Relaxed structures: I41/amd Sn(110) on P4/mbm Hf3Si2(110)

11 cells of Sn(110) on 4 of Hf3Si2(110), with [1-12] along [1-11]; the film is strained by +1.0% and −1.4% in the plane and +0.3% along its normal. The learned potential PET-MAD placed the film on the substrate, for up to three pairs of terminations. DFT then relaxed up to 6 Å on each side of the interface, with the rest of the substrate held and the rest of the film rigid, and the same atoms of each slab alone.

The interface (Hf72Si48Sn66), relaxed in r2SCAN+rVV10:
186
Lattice="3.6444 9.8803 0 -14.5775 0 0 0 0 40.32" pbc="T T F"
Si -10.933 2.47 7.127
Si -7.289 2.47 7.127
Si -3.644 2.47 7.127
Si 0 2.47 7.127
Hf -12.757 0.759 8.224
Hf -9.112 0.759 8.224
Hf -5.468 0.759 8.224
Hf -1.824 0.759 8.224
Hf -12.758 4.182 8.223
Hf -9.114 4.182 8.223
Hf -5.469 4.182 8.223
Hf -1.825 4.182 8.223
Si -10.935 6.208 8.273
Si -7.29 6.208 8.273
Si -3.646 6.208 8.273
Si -0.002 6.208 8.273
Si -10.933 8.614 8.27
Si -7.289 8.614 8.27
Si -3.644 8.614 8.27
Si 0 8.614 8.27
Si -10.935 2.47 9.481
Si -7.29 2.47 9.481
Si -3.646 2.47 9.481
Si -0.002 2.47 9.481
Hf -9.111 7.413 9.927
Hf -5.467 7.413 9.927
Hf -1.822 7.413 9.927
Hf 1.822 7.413 9.927
Hf -10.935 0.004 10.713
Hf -7.291 0.004 10.713
Hf -3.646 0.004 10.713
Hf -0.002 0.004 10.713
Hf -10.936 4.935 10.712
Hf -7.291 4.935 10.712
Hf -3.647 4.935 10.712
Hf -0.003 4.935 10.712
Hf -12.757 2.472 11.458
Hf -9.112 2.472 11.458
Hf -5.468 2.472 11.458
Hf -1.823 2.472 11.458
Si -10.932 7.411 11.955
Si -7.288 7.411 11.955
Si -3.643 7.411 11.955
Si 0.001 7.411 11.955
Si -10.933 1.248 13.167
Si -7.289 1.248 13.167
Si -3.644 1.248 13.167
Si 0 1.248 13.167
Si -10.933 3.692 13.167
Si -7.289 3.692 13.167
Si -3.644 3.692 13.167
Si 0 3.692 13.167
Hf -9.111 5.699 13.167
Hf -5.467 5.699 13.167
Hf -1.822 5.699 13.167
Hf 1.822 5.699 13.167
Hf -9.111 9.122 13.167
Hf -5.467 9.122 13.167
Hf -1.822 9.122 13.167
Hf 1.822 9.122 13.167
Si -10.933 7.41 14.389
Si -7.289 7.41 14.389
Si -3.644 7.41 14.389
Si 0 7.41 14.389
Hf -12.755 2.47 14.879
Hf -9.111 2.47 14.879
Hf -5.467 2.47 14.879
Hf -1.822 2.47 14.879
Hf -10.933 0 15.637
Hf -7.289 0 15.637
Hf -3.644 0 15.637
Hf 0 0 15.637
Hf -10.933 4.94 15.637
Hf -7.289 4.94 15.637
Hf -3.644 4.94 15.637
Hf 0 4.94 15.637
Hf -9.112 7.393 16.415
Hf -5.467 7.411 16.417
Hf -1.821 7.427 16.415
Hf 1.823 7.41 16.412
Si -10.941 2.481 16.867
Si -7.289 2.47 16.883
Si -3.636 2.46 16.866
Si 0.001 2.471 16.856
Hf -12.769 0.74 18.073
Hf -1.796 0.738 18.097
Hf -9.135 0.777 18.129
Hf -5.459 0.757 18.142
Hf -12.781 4.202 18.1
Hf -9.117 4.183 18.143
Hf -5.442 4.163 18.127
Hf -1.808 4.202 18.072
Si -10.957 6.18 18.145
Si -7.255 6.161 18.145
Si -3.646 6.203 18.128
Si 0.005 6.215 18.145
Si -10.937 8.605 18.143
Si -7.287 8.619 18.129
Si 0.026 8.64 18.145
Si -3.677 8.66 18.145
Si -3.549 2.448 19.284
Si -11.025 2.492 19.288
Si -7.288 2.469 19.331
Si -0.001 2.471 19.263
Hf -9.096 7.363 19.765
Hf -5.467 7.412 19.846
Hf -1.836 7.459 19.765
Hf 1.824 7.41 19.91
Hf -11.106 0.006 20.545
Hf -3.474 4.936 20.541
Hf -14.445 0.004 20.563
Hf -3.605 0.012 20.599
Hf -7.329 0.056 20.609
Hf -10.965 4.928 20.599
Hf -7.245 4.884 20.608
Hf -0.133 4.937 20.568
Hf -9.233 2.438 21.146
Hf -5.337 2.501 21.14
Hf -1.713 2.413 21.235
Hf -12.868 2.531 21.236
Sn -0.461 7.238 22.411
Sn -10.458 7.596 22.416
Sn -5.206 5.939 22.598
Sn -5.728 8.889 22.606
Sn -9.096 5.018 22.929
Sn 1.706 5.123 22.893
Sn 1.962 9.712 22.898
Sn -1.831 9.82 22.93
Sn -7.277 2.491 23.233
Sn -11.247 1.24 23.26
Sn -3.318 3.728 23.256
Sn -13.903 1.139 24.603
Sn -0.639 3.793 24.567
Sn -6.959 5.781 24.89
Sn -2.33 6.471 24.869
Sn -8.563 8.349 24.856
Sn -3.954 9.032 24.885
Sn 1.841 7.406 25.052
Sn -3.597 0.355 25.179
Sn -10.957 4.581 25.187
Sn -9.274 1.886 25.257
Sn -5.265 3.043 25.261
Sn -2.129 2.242 27.031
Sn -12.429 2.703 27.036
Sn 0.522 5.454 27.02
Sn 3.135 9.371 27.034
Sn -10.786 0.053 27.082
Sn -6.405 0.951 27.125
Sn -8.158 3.994 27.124
Sn -3.774 4.892 27.084
Sn -9.853 6.654 27.059
Sn -5.457 7.412 27.052
Sn -1.06 8.184 27.063
Sn -8.602 0.667 29.127
Sn -4.295 1.565 29.127
Sn 0.012 2.463 29.127
Sn -10.259 3.361 29.127
Sn -5.952 4.26 29.127
Sn -1.645 5.158 29.127
Sn -11.915 6.056 29.127
Sn -7.608 6.954 29.127
Sn -3.301 7.852 29.127
Sn 1.006 8.751 29.127
Sn -9.265 9.649 29.127
Sn -1.309 0.666 31.237
Sn -11.579 1.564 31.237
Sn -7.272 2.462 31.237
Sn -2.965 3.36 31.237
Sn 1.342 4.258 31.237
Sn -8.929 5.157 31.237
Sn -4.622 6.055 31.237
Sn -0.315 6.953 31.237
Sn -10.585 7.851 31.237
Sn -6.278 8.75 31.237
Sn -1.971 9.648 31.237
Sn -3.465 0.223 33.233
Sn -13.735 1.122 33.233
Sn -9.428 2.02 33.233
Sn -5.121 2.918 33.233
Sn -0.814 3.816 33.233
Sn -11.085 4.715 33.233
Sn -6.778 5.613 33.233
Sn -2.471 6.511 33.233
Sn 1.836 7.409 33.233
Sn -8.434 8.307 33.233
Sn -4.127 9.206 33.233

The strained slab of I41/amd Sn(110) alone (Sn66), relaxed in r2SCAN+rVV10:
66
Lattice="3.6444 9.8803 0 -14.5775 0 0 0 0 24" pbc="T T F"
Sn -1.274 0.004 6.839
Sn -11.548 0.903 6.837
Sn -7.242 1.799 6.838
Sn -2.935 2.695 6.838
Sn -13.205 3.597 6.835
Sn -8.897 4.494 6.842
Sn -4.59 5.392 6.838
Sn -0.283 6.292 6.84
Sn -10.555 7.187 6.839
Sn -6.247 8.088 6.839
Sn -1.939 8.984 6.841
Sn -3.662 0.274 8.779
Sn -13.932 1.175 8.778
Sn -9.628 2.07 8.78
Sn -5.32 2.969 8.778
Sn -1.013 3.867 8.777
Sn -11.286 4.763 8.78
Sn -6.974 5.666 8.78
Sn -2.67 6.563 8.78
Sn 1.639 7.46 8.779
Sn -8.633 8.359 8.777
Sn -4.326 9.258 8.78
Sn -6.298 0.714 10.964
Sn -1.992 1.611 10.964
Sn -12.262 2.511 10.964
Sn -7.955 3.408 10.964
Sn -3.648 4.307 10.962
Sn 0.658 5.205 10.963
Sn -9.612 6.103 10.963
Sn -5.305 7.002 10.964
Sn -0.998 7.9 10.964
Sn -11.268 8.798 10.964
Sn -6.961 9.696 10.964
Sn -8.577 0.708 13.026
Sn -4.27 1.606 13.026
Sn 0.037 2.504 13.026
Sn -10.233 3.402 13.026
Sn -5.926 4.3 13.026
Sn -1.619 5.199 13.026
Sn -11.89 6.097 13.026
Sn -7.583 6.995 13.026
Sn -3.276 7.893 13.026
Sn 1.031 8.791 13.026
Sn -9.24 9.69 13.026
Sn -1.283 0.706 15.136
Sn -11.554 1.605 15.136
Sn -7.247 2.503 15.136
Sn -2.94 3.401 15.136
Sn 1.367 4.299 15.136
Sn -8.903 5.197 15.136
Sn -4.596 6.096 15.136
Sn -0.289 6.994 15.136
Sn -10.56 7.892 15.136
Sn -6.253 8.79 15.136
Sn -1.946 9.689 15.136
Sn -3.439 0.264 17.133
Sn -13.71 1.163 17.133
Sn -9.403 2.061 17.133
Sn -5.096 2.959 17.133
Sn -0.789 3.857 17.133
Sn -11.059 4.755 17.133
Sn -6.753 5.654 17.133
Sn -2.446 6.552 17.133
Sn 1.861 7.45 17.133
Sn -8.409 8.348 17.133
Sn -4.102 9.246 17.133

The interface (Hf72Si48Sn66), relaxed in r2SCAN+rVV10:
186
Lattice="3.6444 9.8803 0 -14.5775 0 0 0 0 38.4" pbc="T T F"
Si -10.936 6.186 6.552
Si -7.292 6.186 6.552
Si -3.647 6.186 6.552
Si -0.003 6.186 6.552
Si -10.935 8.633 6.55
Si -7.291 8.633 6.55
Si -3.646 8.633 6.55
Si -0.002 8.633 6.55
Hf -12.759 0.688 6.705
Hf -9.115 0.688 6.705
Hf -5.47 0.688 6.705
Hf -1.826 0.688 6.705
Hf -12.757 4.252 6.702
Hf -9.113 4.252 6.702
Hf -5.469 4.252 6.702
Hf -1.824 4.252 6.702
Si -10.935 2.47 7.68
Si -7.291 2.47 7.68
Si -3.646 2.47 7.68
Si -0.002 2.47 7.68
Hf -9.112 7.409 8.211
Hf -5.467 7.409 8.211
Hf -1.823 7.409 8.211
Hf 1.821 7.409 8.211
Hf -10.935 0.009 9.034
Hf -7.291 0.009 9.034
Hf -3.647 0.009 9.034
Hf -0.002 0.009 9.034
Hf -10.936 4.93 9.033
Hf -7.292 4.93 9.033
Hf -3.647 4.93 9.033
Hf -0.003 4.93 9.033
Hf -12.756 2.471 9.763
Hf -9.112 2.471 9.763
Hf -5.468 2.471 9.763
Hf -1.823 2.471 9.763
Si -10.932 7.41 10.263
Si -7.288 7.41 10.263
Si -3.643 7.41 10.263
Si 0.001 7.41 10.263
Si -10.933 1.248 11.487
Si -7.289 1.248 11.487
Si -3.644 1.248 11.487
Si 0 1.248 11.487
Si -10.933 3.692 11.487
Si -7.289 3.692 11.487
Si -3.644 3.692 11.487
Si 0 3.692 11.487
Hf -9.111 5.699 11.487
Hf -5.467 5.699 11.487
Hf -1.822 5.699 11.487
Hf 1.822 5.699 11.487
Hf -9.111 9.122 11.487
Hf -5.467 9.122 11.487
Hf -1.822 9.122 11.487
Hf 1.822 9.122 11.487
Si -10.933 7.41 12.709
Si -7.289 7.41 12.709
Si -3.644 7.41 12.709
Si 0 7.41 12.709
Hf -12.755 2.47 13.198
Hf -9.111 2.47 13.198
Hf -5.467 2.47 13.198
Hf -1.822 2.47 13.198
Hf -10.933 0 13.957
Hf -7.289 0 13.957
Hf -3.644 0 13.957
Hf 0 0 13.957
Hf -10.933 4.94 13.957
Hf -7.289 4.94 13.957
Hf -3.644 4.94 13.957
Hf 0 4.94 13.957
Hf -9.114 7.42 14.728
Hf -5.466 7.421 14.698
Hf -1.817 7.403 14.707
Hf 1.824 7.409 14.736
Si -10.934 2.483 15.207
Si -7.295 2.474 15.17
Si -3.635 2.462 15.181
Si -0.001 2.467 15.22
Hf -5.471 0.748 16.412
Hf -9.109 0.761 16.426
Hf -9.111 4.21 16.431
Hf -5.465 4.188 16.389
Hf -1.82 4.176 16.45
Si -7.292 6.203 16.417
Si -3.64 6.17 16.406
Si -3.636 8.646 16.42
Si 0 8.625 16.445
Si -7.3 8.665 16.431
Hf -1.819 0.745 16.451
Hf -12.752 0.781 16.468
Hf -12.757 4.181 16.474
Si -10.933 6.203 16.476
Si 0.01 6.165 16.454
Si -10.925 8.641 16.471
Si -7.295 2.464 17.557
Si -3.65 2.462 17.589
Si -10.903 2.488 17.654
Si -0.029 2.473 17.69
Hf -5.45 7.431 18.02
Hf -1.834 7.371 18.062
Hf -9.043 7.443 18.182
Hf 1.778 7.414 18.189
Hf -14.551 0.053 18.933
Hf -10.757 0.067 18.923
Hf -3.769 4.893 18.886
Hf -7.133 4.973 18.87
Hf -0.18 9.866 18.911
Hf -0.069 4.885 18.968
Hf -10.912 4.952 18.952
Hf -3.635 9.875 18.973
Hf -5.512 2.46 19.413
Hf -8.988 2.622 19.511
Hf -1.974 2.399 19.591
Hf -12.711 2.493 19.58
Si -3.694 7.321 20.016
Si -10.909 7.479 20.137
Si -6.922 7.532 20.231
Si -0.276 7.368 20.259
Sn 1.719 9.261 21.032
Sn -8.905 5.76 21.052
Sn -8.974 9.35 21.133
Sn 1.808 5.661 21.186
Sn -2.07 5.139 21.301
Sn -8.971 0.536 21.53
Sn -4.548 1.18 21.739
Sn -0.108 2.413 21.744
Sn -6.225 4.053 21.67
Sn -10.671 3.167 21.773
Sn -3.674 8.088 22.51
Sn -6.312 6.99 22.972
Sn -0.825 8.244 22.961
Sn -2.454 2.051 23.604
Sn -4.039 4.681 23.684
Sn 0.078 5.451 23.731
Sn -10.212 6.537 23.688
Sn -7.366 9.86 23.712
Sn -6.794 1.074 23.818
Sn -12.651 2.657 23.801
Sn -8.4 3.646 23.755
Sn 2.76 9.119 23.812
Sn -3.701 0.002 25.655
Sn -7.021 5.534 25.689
Sn -2.753 6.384 25.747
Sn -13.989 0.903 25.834
Sn -9.674 1.796 25.764
Sn -5.343 2.851 25.766
Sn -1.072 3.586 25.79
Sn -11.323 4.583 25.759
Sn 1.568 7.186 25.777
Sn -8.687 8.111 25.757
Sn -4.334 9 25.772
Sn -1.572 0.537 27.813
Sn -11.842 1.436 27.813
Sn -7.535 2.334 27.813
Sn -3.228 3.232 27.813
Sn 1.079 4.13 27.813
Sn -9.192 5.029 27.813
Sn -4.885 5.927 27.813
Sn -0.578 6.825 27.813
Sn -10.848 7.723 27.813
Sn -6.541 8.621 27.813
Sn -2.234 9.52 27.813
Sn -8.855 0.536 29.923
Sn -4.548 1.435 29.923
Sn -0.241 2.333 29.923
Sn -10.512 3.231 29.923
Sn -6.205 4.129 29.923
Sn -1.898 5.027 29.923
Sn -12.168 5.926 29.923
Sn -7.862 6.824 29.923
Sn -3.554 7.722 29.923
Sn 0.752 8.62 29.923
Sn -9.518 9.518 29.923
Sn -11.012 0.094 31.919
Sn -6.705 0.992 31.919
Sn -2.398 1.891 31.919
Sn -12.668 2.789 31.919
Sn -8.361 3.687 31.919
Sn -4.054 4.585 31.919
Sn 0.253 5.483 31.919
Sn -10.018 6.382 31.919
Sn -5.711 7.28 31.919
Sn -1.404 8.178 31.919
Sn 2.903 9.076 31.919

The interface (Hf72Si48Sn66), relaxed in r2SCAN+rVV10:
186
Lattice="3.6444 9.8803 0 -14.5775 0 0 0 0 40.32" pbc="T T F"
Hf -12.757 2.475 7.185
Hf -9.112 2.475 7.185
Hf -5.468 2.475 7.185
Hf -1.824 2.475 7.185
Hf -10.933 0.01 7.776
Hf -7.288 0.01 7.776
Hf -3.644 0.01 7.776
Hf 0 0.01 7.776
Hf -10.934 4.935 7.778
Hf -7.29 4.935 7.778
Hf -3.646 4.935 7.778
Hf -0.001 4.935 7.778
Hf -9.112 7.411 8.622
Hf -5.467 7.411 8.622
Hf -1.823 7.411 8.622
Hf 1.821 7.411 8.622
Si -10.934 2.471 9.071
Si -7.29 2.471 9.071
Si -3.645 2.471 9.071
Si -0.001 2.471 9.071
Si -10.932 6.179 10.249
Si -7.288 6.179 10.249
Si -3.643 6.179 10.249
Si 0.001 6.179 10.249
Si -10.932 8.644 10.246
Si -7.288 8.644 10.246
Si -3.644 8.644 10.246
Si 0.001 8.644 10.246
Hf -12.755 0.754 10.252
Hf -9.111 0.754 10.252
Hf -5.466 0.754 10.252
Hf -1.822 0.754 10.252
Hf -12.755 4.19 10.253
Hf -9.111 4.19 10.253
Hf -5.466 4.19 10.253
Hf -1.822 4.19 10.253
Si -10.932 2.47 11.484
Si -7.288 2.47 11.484
Si -3.643 2.47 11.484
Si 0.001 2.47 11.484
Hf -9.11 7.412 11.953
Hf -5.466 7.412 11.953
Hf -1.821 7.412 11.953
Hf 1.823 7.412 11.953
Hf -10.933 0 12.714
Hf -7.289 0 12.714
Hf -3.644 0 12.714
Hf 0 0 12.714
Hf -10.933 4.94 12.714
Hf -7.289 4.94 12.714
Hf -3.644 4.94 12.714
Hf 0 4.94 12.714
Hf -12.755 2.47 13.473
Hf -9.111 2.47 13.473
Hf -5.467 2.47 13.473
Hf -1.822 2.47 13.473
Si -10.933 7.41 13.962
Si -7.289 7.41 13.962
Si -3.644 7.41 13.962
Si 0 7.41 13.962
Si -10.933 1.248 15.184
Si -7.289 1.248 15.184
Si -3.644 1.248 15.184
Si 0 1.248 15.184
Si -10.933 3.692 15.184
Si -7.289 3.692 15.184
Si -3.644 3.692 15.184
Si 0 3.692 15.184
Hf -9.111 5.699 15.184
Hf -5.467 5.699 15.184
Hf -1.822 5.699 15.184
Hf 1.822 5.699 15.184
Hf -9.111 9.122 15.184
Hf -5.467 9.122 15.184
Hf -1.822 9.122 15.184
Hf 1.822 9.122 15.184
Si -10.932 7.408 16.4
Si -7.284 7.416 16.402
Si -3.648 7.406 16.401
Si 0 7.412 16.4
Hf -12.749 2.466 16.906
Hf -9.108 2.464 16.907
Hf -5.467 2.475 16.907
Hf -1.827 2.474 16.905
Hf -10.906 0.011 17.64
Hf -0.009 0.007 17.618
Hf -3.66 4.932 17.64
Hf 0.001 4.935 17.625
Hf -3.659 0.003 17.658
Hf -10.914 4.938 17.657
Hf -7.275 4.949 17.658
Hf -3.66 9.875 17.661
Hf -9.105 7.422 18.407
Hf -5.465 7.409 18.423
Hf -1.822 7.405 18.407
Hf 1.822 7.406 18.405
Si -10.921 2.461 18.902
Si -7.291 2.472 18.869
Si -3.65 2.476 18.896
Si 0 2.467 18.873
Si -3.577 6.185 20.031
Si 0.014 6.202 19.995
Si -10.953 8.621 19.967
Si -7.347 8.645 20.026
Hf -9.072 0.726 20.104
Hf -12.77 0.776 20.072
Hf -1.814 0.77 20.136
Hf -12.757 4.172 20.104
Hf -5.488 4.227 20.08
Hf -1.805 4.156 20.088
Si -10.957 6.219 20.079
Si -7.328 6.239 20.117
Si -3.608 8.585 20.107
Si 0.023 8.606 20.075
Hf -5.472 0.725 20.161
Hf -9.113 4.223 20.167
Si -7.26 2.52 21.232
Si -3.714 2.434 21.293
Si -10.875 2.513 21.302
Si 0.007 2.479 21.282
Sn -5.484 7.428 21.95
Sn -0.471 5.446 22.547
Sn -10.678 9.454 22.487
Sn -11.043 0.132 22.599
Sn -3.661 4.817 22.586
Sn -9.944 6.476 22.613
Sn -1.099 8.385 22.566
Sn -6.534 0.817 23.104
Sn -12.598 3.695 23.115
Sn -8.336 4.003 23.136
Sn -2.152 1.335 23.209
Sn -12.04 6.325 24.79
Sn -7.745 7.183 24.784
Sn -8.879 0.803 24.873
Sn -0.131 2.637 24.928
Sn -6.065 4.51 24.907
Sn -3.478 7.961 24.864
Sn 0.778 8.767 24.886
Sn -4.553 1.904 24.989
Sn -10.422 3.43 25.116
Sn -1.91 5.272 25.22
Sn -9.427 9.854 25.173
Sn -1.263 0.56 26.927
Sn 1.342 4.383 26.934
Sn -8.82 5.202 26.892
Sn -6.22 8.702 26.925
Sn -1.956 9.656 26.853
Sn -7.264 2.455 26.978
Sn -4.589 6.054 27.009
Sn -0.303 6.99 27.045
Sn -10.558 7.728 26.977
Sn -11.561 1.592 27.1
Sn -2.93 3.201 27.085
Sn -3.48 0.332 29.054
Sn -13.75 1.23 29.054
Sn -9.443 2.129 29.054
Sn -5.136 3.027 29.054
Sn -0.829 3.925 29.054
Sn -11.1 4.823 29.054
Sn -6.793 5.721 29.054
Sn -2.486 6.62 29.054
Sn 1.821 7.518 29.054
Sn -8.449 8.416 29.054
Sn -4.142 9.314 29.054
Sn -10.763 0.331 31.164
Sn -6.456 1.229 31.164
Sn -2.149 2.127 31.164
Sn -12.42 3.026 31.164
Sn -8.113 3.924 31.164
Sn -3.806 4.822 31.164
Sn 0.501 5.72 31.164
Sn -9.77 6.619 31.164
Sn -5.463 7.517 31.164
Sn -1.156 8.415 31.164
Sn 3.151 9.313 31.164
Sn -8.613 0.787 33.16
Sn -4.306 1.685 33.16
Sn 0.001 2.584 33.16
Sn -10.269 3.482 33.16
Sn -5.962 4.38 33.16
Sn -1.655 5.278 33.16
Sn -11.926 6.176 33.16
Sn -7.619 7.075 33.16
Sn -3.312 7.973 33.16
Sn 0.995 8.871 33.16
Sn -9.275 9.769 33.16
